Relaxed structures: Fm-3m LuS(100) on P6/mmm FeSn(0001)

5 cells of LuS(100) on 3 of FeSn(0001), with [001] along [11-20]; the film is strained by +3.0% and −0.9% in the plane and +0.0% along its normal. The learned potential PET-MAD placed the film on the substrate, for up to three pairs of terminations. DFT then relaxed up to 6 Å on each side of the interface, with the rest of the substrate held and the rest of the film rigid, and the same atoms of each slab alone.

The strained slab of Fm-3m LuS(100) alone (25 Lu and 25 S atoms), relaxed in r2SCAN+rVV10:
50
Lattice="5.2901 0 0 -2.645 13.744 0 0 0 25.6" pbc="T T F"
S 3.908 0.022 7.282
S 1.263 2.771 7.282
S 3.908 5.52 7.282
S 1.263 8.269 7.282
S -1.382 11.018 7.282
Lu 1.263 0.022 7.66
Lu 3.908 2.771 7.66
Lu 1.263 5.52 7.66
Lu -1.382 8.269 7.66
Lu 1.263 11.018 7.66
Lu 3.908 0.022 10.049
Lu 1.263 2.77 10.049
Lu 3.908 5.519 10.049
Lu 1.263 8.268 10.049
Lu -1.382 11.017 10.049
S 1.263 0.021 10.201
S 3.908 2.77 10.201
S 1.263 5.519 10.201
S -1.382 8.268 10.201
S 1.263 11.017 10.201
Lu 1.263 0.02 12.802
S 3.908 0.02 12.802
S 1.263 2.769 12.802
Lu 3.908 2.769 12.802
Lu 1.263 5.518 12.802
S 3.908 5.518 12.802
Lu -1.383 8.267 12.802
S 1.263 8.267 12.802
S -1.382 11.015 12.802
Lu 1.263 11.015 12.802
S 1.263 0.022 15.434
S 3.908 2.771 15.434
S 1.263 5.52 15.434
S -1.383 8.269 15.434
S 1.263 11.018 15.434
Lu 3.908 0.022 15.493
Lu 1.263 2.771 15.493
Lu 3.908 5.52 15.493
Lu 1.263 8.269 15.493
Lu -1.382 11.018 15.493
Lu 1.264 0.02 17.991
Lu 3.91 2.769 17.991
Lu 1.264 5.518 17.991
Lu -1.381 8.266 17.991
Lu 1.264 11.015 17.991
S 3.91 0.021 18.301
S 1.265 2.77 18.301
S 3.91 5.519 18.301
S 1.265 8.268 18.301
S -1.38 11.017 18.301

The interface (27 Fe, 25 Lu, 25 S and 27 Sn atoms), relaxed in r2SCAN+rVV10:
104
Lattice="5.2901 0 0 -2.645 13.744 0 0 0 38.4" pbc="T T F"
Sn 0 0 6.695
Fe 2.645 0 6.695
Fe 1.322 2.291 6.695
Fe 3.968 2.291 6.695
Fe 0 4.581 6.695
Sn 2.645 4.581 6.695
Fe -1.322 6.872 6.695
Fe 1.322 6.872 6.695
Sn 0 9.163 6.695
Fe 2.645 9.163 6.695
Fe -1.323 11.453 6.695
Fe 1.323 11.453 6.695
Sn 2.645 1.527 8.934
Sn 0 3.054 8.934
Sn 0 6.109 8.934
Sn 2.645 7.636 8.934
Sn 2.645 10.69 8.934
Sn 0 12.217 8.934
Sn 0 0 11.175
Fe 2.645 0 11.175
Fe 1.322 2.291 11.175
Fe 3.968 2.291 11.175
Fe 0 4.581 11.175
Sn 2.645 4.581 11.175
Fe -1.322 6.872 11.175
Fe 1.322 6.872 11.175
Sn 0 9.163 11.175
Fe 2.645 9.163 11.175
Fe -1.323 11.453 11.175
Fe 1.323 11.453 11.175
Sn 2.646 1.534 13.417
Sn -0.001 3.046 13.417
Sn -0.018 6.101 13.407
Sn 2.629 7.628 13.402
Sn 2.662 10.695 13.402
Sn 0.02 12.223 13.407
Sn 2.635 4.58 15.649
Fe 1.271 6.853 15.644
Sn 0.001 9.161 15.598
Fe 2.646 9.161 15.632
Fe -1.268 11.47 15.643
Sn -2.634 13.742 15.647
Fe 2.656 0.001 15.668
Fe 1.321 2.29 15.671
Fe 3.967 2.289 15.684
Fe -0.01 4.577 15.669
Fe 3.923 6.885 15.655
Fe 1.37 11.437 15.653
Sn 2.665 1.504 17.943
Sn -0.027 3.074 17.946
Sn -0.135 6.145 17.908
Sn 2.517 7.638 17.872
Sn 2.78 10.687 17.872
Sn 0.142 12.177 17.905
Lu 4.153 4.996 20.631
Lu 1.152 13.276 20.642
Lu 1.328 2.269 20.675
Lu 1.379 7.689 20.71
Lu -1.374 10.589 20.711
S 1.499 4.982 20.912
S -1.485 13.298 20.914
S -1.261 7.808 20.977
S 1.266 10.467 20.972
S 3.973 2.264 21.05
S 1.328 2.271 23.513
S 4.03 5.026 23.477
S 1.356 7.761 23.506
S -1.347 10.524 23.506
S 1.271 13.259 23.48
Lu 3.973 2.27 23.616
Lu 1.389 5.015 23.572
Lu -1.29 7.782 23.586
Lu 1.299 10.504 23.585
Lu -1.377 13.272 23.572
Lu 1.328 2.279 26.233
S 3.973 2.279 26.233
S 1.328 5.028 26.233
Lu 3.973 5.028 26.233
S -1.317 7.777 26.233
Lu 1.328 7.777 26.233
Lu -1.317 10.525 26.233
S 1.328 10.525 26.233
S -1.317 13.274 26.233
Lu 1.328 13.274 26.233
S 1.328 2.281 28.865
Lu 3.974 2.281 28.924
Lu 1.329 5.03 28.924
S 3.973 5.03 28.865
Lu -1.316 7.779 28.924
S 1.328 7.779 28.865
S -1.317 10.528 28.865
Lu 1.329 10.527 28.924
Lu -1.316 13.276 28.924
S 1.328 13.276 28.865
Lu 1.33 2.279 31.423
Lu 3.975 5.028 31.423
Lu 1.33 7.776 31.423
Lu -1.315 10.525 31.423
Lu 1.33 13.274 31.423
S 3.975 2.28 31.733
S 1.33 5.029 31.733
S -1.315 7.778 31.733
S 1.33 10.527 31.733
S -1.315 13.275 31.733

The interface (27 Fe, 25 Lu, 25 S and 27 Sn atoms), relaxed in r2SCAN+rVV10:
104
Lattice="5.2901 0 0 -2.645 13.744 0 0 0 40.32" pbc="T T F"
Sn 0 3.054 6.664
Sn 2.645 7.636 6.664
Sn 0 12.217 6.664
Sn 0 0 8.904
Fe 2.645 0 8.904
Fe 1.322 2.291 8.904
Fe 3.968 2.291 8.904
Fe 0 4.581 8.904
Sn 2.645 4.581 8.904
Fe -1.322 6.872 8.904
Fe 1.322 6.872 8.904
Sn 0 9.163 8.904
Fe 2.645 9.163 8.904
Fe -1.323 11.453 8.904
Fe 1.323 11.453 8.904
Sn 2.645 1.527 11.144
Sn 0 3.054 11.144
Sn 0 6.109 11.144
Sn 2.645 7.636 11.144
Sn 2.645 10.69 11.144
Sn 0 12.217 11.144
Sn 0 0 13.384
Fe 2.645 0 13.384
Fe 1.322 2.291 13.384
Fe 3.968 2.291 13.384
Fe 0 4.581 13.384
Sn 2.645 4.581 13.384
Fe -1.322 6.872 13.384
Fe 1.322 6.872 13.384
Sn 0 9.163 13.384
Fe 2.645 9.163 13.384
Fe -1.323 11.453 13.384
Fe 1.323 11.453 13.384
Sn 2.647 1.519 15.62
Sn 0.022 3.049 15.625
Sn -0.005 6.119 15.623
Sn 2.649 10.7 15.638
Sn 2.626 7.635 15.655
Sn -0.008 12.22 15.662
Fe 3.997 2.304 17.785
Fe 0.013 4.563 17.825
Fe 2.651 0.033 17.895
Fe 1.357 2.276 17.893
Fe 1.284 6.851 17.905
Fe 3.953 6.888 17.85
Fe 2.639 9.176 17.873
Fe -1.324 11.46 17.918
Fe 1.324 11.464 17.86
Sn 0.002 0.009 18.207
Sn 2.66 4.583 18.178
Sn -0.005 9.166 18.211
Sn 2.811 1.702 20.001
Sn -0.18 5.928 19.996
Sn 2.599 10.662 20.038
Lu 1.295 3.777 22.357
Lu 1.425 9.338 22.686
Lu -1.458 11.971 22.654
S 1.114 0.996 22.784
Lu 3.776 1.066 22.777
S 3.945 3.788 22.784
Lu -1.175 6.504 22.768
S 1.488 6.569 22.797
S -1.204 9.217 22.759
S 1.168 12.098 22.771
S 1.299 3.783 25.29
Lu 1.232 1.025 25.427
S 3.879 1.038 25.437
Lu 3.943 3.783 25.431
Lu 1.367 6.54 25.433
S 4.011 6.53 25.434
Lu -1.296 9.271 25.419
S 1.349 9.288 25.386
S -1.389 12.024 25.376
Lu 1.257 12.041 25.423
S 1.3 1.032 28.093
Lu 3.945 1.032 28.093
Lu 1.3 3.781 28.093
S 3.945 3.781 28.093
S 1.3 6.53 28.093
Lu 3.945 6.53 28.093
S -1.345 9.279 28.093
Lu 1.3 9.279 28.093
Lu -1.345 12.027 28.093
S 1.3 12.027 28.093
S 3.945 1.034 30.725
S 1.3 3.783 30.725
S 3.945 6.532 30.725
S 1.3 9.281 30.725
S -1.345 12.03 30.725
Lu 1.301 1.034 30.784
Lu 3.946 3.783 30.784
Lu 1.301 6.532 30.784
Lu -1.344 9.281 30.784
Lu 1.301 12.03 30.784
Lu 3.947 1.032 33.282
Lu 1.302 3.781 33.282
Lu 3.947 6.53 33.282
Lu 1.302 9.278 33.282
Lu -1.343 12.027 33.282
S 1.302 1.033 33.593
S 3.947 3.782 33.593
S 1.302 6.531 33.593
S -1.343 9.28 33.593
S 1.302 12.029 33.593

The slab of P6/mmm FeSn(0001) alone (27 Fe and 27 Sn atoms), relaxed in r2SCAN+rVV10:
54
Lattice="5.2901 0 0 -2.645 13.744 0 0 0 25.6" pbc="T T F"
Sn 0 0 7.2
Fe 2.645 0 7.2
Fe 1.322 2.291 7.2
Fe 3.968 2.291 7.2
Fe 0 4.581 7.2
Sn 2.645 4.581 7.2
Fe -1.322 6.872 7.2
Fe 1.322 6.872 7.2
Sn 0 9.163 7.2
Fe 2.645 9.163 7.2
Fe -1.323 11.453 7.2
Fe 1.323 11.453 7.2
Sn 2.645 1.527 9.44
Sn 0 3.054 9.44
Sn 0 6.109 9.44
Sn 2.645 7.636 9.44
Sn 2.645 10.69 9.44
Sn 0 12.217 9.44
Sn 0 0 11.68
Fe 2.645 0 11.68
Fe 1.322 2.291 11.68
Fe 3.968 2.291 11.68
Fe 0 4.581 11.68
Sn 2.645 4.581 11.68
Fe -1.322 6.872 11.68
Fe 1.322 6.872 11.68
Sn 0 9.163 11.68
Fe 2.645 9.163 11.68
Fe -1.323 11.453 11.68
Fe 1.323 11.453 11.68
Sn 2.645 1.53 13.915
Sn -0.001 3.052 13.915
Sn 0 6.112 13.915
Sn 2.644 7.634 13.915
Sn 2.645 10.693 13.915
Sn -0.001 12.215 13.915
Sn -0.001 0.001 16.187
Fe 2.644 0.001 16.154
Fe 1.322 2.292 16.158
Fe 3.967 2.292 16.157
Fe -0.001 4.583 16.154
Sn 2.644 4.583 16.187
Fe -1.323 6.873 16.158
Fe 1.322 6.873 16.157
Sn -0.001 9.164 16.187
Fe 2.644 9.164 16.154
Fe -1.323 11.455 16.157
Fe 1.322 11.455 16.158
Sn 2.644 1.53 18.473
Sn -0.001 3.054 18.473
Sn -0.001 6.111 18.473
Sn 2.644 7.636 18.473
Sn 2.644 10.693 18.473
Sn -0.001 12.217 18.473
